Relaxed surfaces of CdSnIn2P4 (I-42m)

Miller indices refer to the conventional cell with roughly a = 5.9 Å, c = 11.7 Å. A slab's termination, or an adsorbate's site, needn't be the most stable one. Unless it was free, the lattice is the bulk crystal's, which may come from another functional.

A (103) slab (8 Cd, 16 In, 32 P and 8 Sn atoms), relaxed in r2SCAN+rVV10:
64
Lattice="5.8981 0 0 0 21.1902 0 0 0 27.361" pbc="T T F"
P 4.42 5.226 7.342
Sn 5.214 2.835 7.622
P 4.101 9.361 8.178
P 2.444 14.886 8.157
P 1.491 19.483 8.212
In 5.478 7.25 8.404
In 2.852 17.378 8.688
Cd 2.729 0.382 8.976
P 1.51 2.695 8.951
Cd 5.284 11.392 9.088
P 4.094 13.78 9.268
In 2.899 4.813 9.362
In 0.309 15.195 9.776
P 1.507 6.896 9.965
P 4.805 17.31 10.247
Sn 2.857 9.009 10.326
Sn 0.223 19.416 10.386
P 4.6 0.234 10.723
P 1.389 11.055 10.785
In 0.083 2.368 11.087
P 4.417 4.389 11.422
In 2.984 13.01 11.445
Cd 5.827 6.468 11.966
P 1.517 14.972 11.992
Cd 3.139 16.969 12.216
P 4.326 8.534 12.372
P 1.635 19.045 12.463
In 3.151 21.057 12.823
In 0.016 10.471 12.887
P 1.61 1.919 13.068
Sn 2.974 3.99 13.437
P 4.466 12.499 13.435
P 1.517 6.002 13.926
Sn 0.025 14.511 13.924
P 4.559 16.581 14.293
In 2.965 8.029 14.474
In 0.202 18.633 14.538
P 4.584 20.645 14.898
P 1.377 9.966 14.989
Cd 0.19 1.531 15.145
P 4.466 3.529 15.369
Cd 2.878 12.033 15.395
In 0.035 5.491 15.916
P 1.468 14.112 15.939
In 3.032 16.132 16.274
P 4.338 7.446 16.576
P 1.651 18.267 16.638
Sn 5.806 9.492 17.035
Sn 3.172 20.275 16.975
P 1.856 1.19 17.114
P 4.456 11.604 17.396
In 3.258 3.305 17.585
In 5.848 13.688 17.999
P 1.145 4.72 18.093
Cd 2.334 7.108 18.273
P 4.459 15.805 18.41
Cd 5.678 18.118 18.385
In 5.801 1.122 18.673
In 2.529 11.251 18.957
P 4.44 20.208 19.149
P 5.393 3.614 19.204
P 1.152 9.14 19.183
Sn 2.265 15.665 19.739
P 1.471 13.275 20.019

A (001) slab (6 Cd, 12 In, 24 P and 6 Sn atoms), relaxed in r2SCAN+rVV10 with the first 24 atoms held:
48
Lattice="8.3411 0 0 0 8.3411 0 0 0 30.4206" pbc="T T F"
P 0 2.055 11.571
P 4.171 2.115 11.571
P 4.171 6.226 11.571
P 0 6.286 11.571
Sn 0 0 13.02
Cd 4.171 0 13.02
Cd 0 4.171 13.02
Sn 4.171 4.171 13.02
P 2.055 0 14.468
P 6.286 0 14.468
P 2.115 4.171 14.468
P 6.226 4.171 14.468
In 2.085 2.085 15.934
In 6.256 2.085 15.934
In 2.085 6.256 15.934
In 6.256 6.256 15.934
P 0 2.115 17.401
P 4.171 2.055 17.401
P 0 6.226 17.401
P 4.171 6.286 17.401
Cd 0 0 18.849
Sn 4.171 0 18.849
Sn 0 4.171 18.849
Cd 4.171 4.171 18.849
Sn 4.171 0.195 6.729
Cd 4.171 2.957 7.439
Sn 0 3.204 7.505
Cd 0 0.149 7.954
P 2.079 4.166 8.542
P 6.262 4.166 8.542
P 2.339 8.316 8.622
P 6.002 8.316 8.622
In 2.095 2.066 10.113
In 6.246 2.066 10.113
In 2.096 6.218 10.083
In 6.245 6.218 10.083
P 2.175 0.001 20.312
P 6.166 0.001 20.312
P 1.999 4.172 20.317
P 6.342 4.172 20.317
In 2.298 2.108 21.812
In 6.043 2.108 21.812
In 2.297 6.235 21.812
In 6.044 6.235 21.812
P 0 1.025 22.784
P 0 7.317 22.787
P 4.171 3.052 23.322
P 4.171 5.291 23.321
